Relaxed crystal structures

Ca2GeO4 (Pbca), relaxed in r2SCAN:
{"group": "Pbca", "cell": {"a": 5.245, "b": 5.237, "c": 11.878}, "sites": [["Ca", "8c", 0.0048, 0.0104, 0.3517], ["Ge", "4a", 0, 0, 0], ["O", "8c", 0.2133, 0.2867, 0.0075], ["O", "8c", 0.98, 0.9976, 0.1601]]}

Ca2TiO4 (Pba2), relaxed in r2SCAN:
{"group": "Pba2", "cell": {"a": 5.703, "b": 9.385, "c": 3.252}, "sites": [["Ca", "4c", 0.0818, 0.317, 0.535], ["Ti", "2a", 0, 0, 0.1252], ["O", "4c", 0.2255, 0.0499, 0.5082], ["O", "4c", 0.3765, 0.3137, 0.0316]]}

Ca2SnO4 (Pbam), relaxed in HSEsol:
{"group": "Pbam", "cell": {"a": 5.69, "b": 9.638, "c": 3.235}, "sites": [["Ca", "4h", 0.0701, 0.3184, 0.5], ["Sn", "2a", 0, 0, 0], ["O", "4h", 0.227, 0.0479, 0.5], ["O", "4g", 0.3645, 0.3073, 0]]}
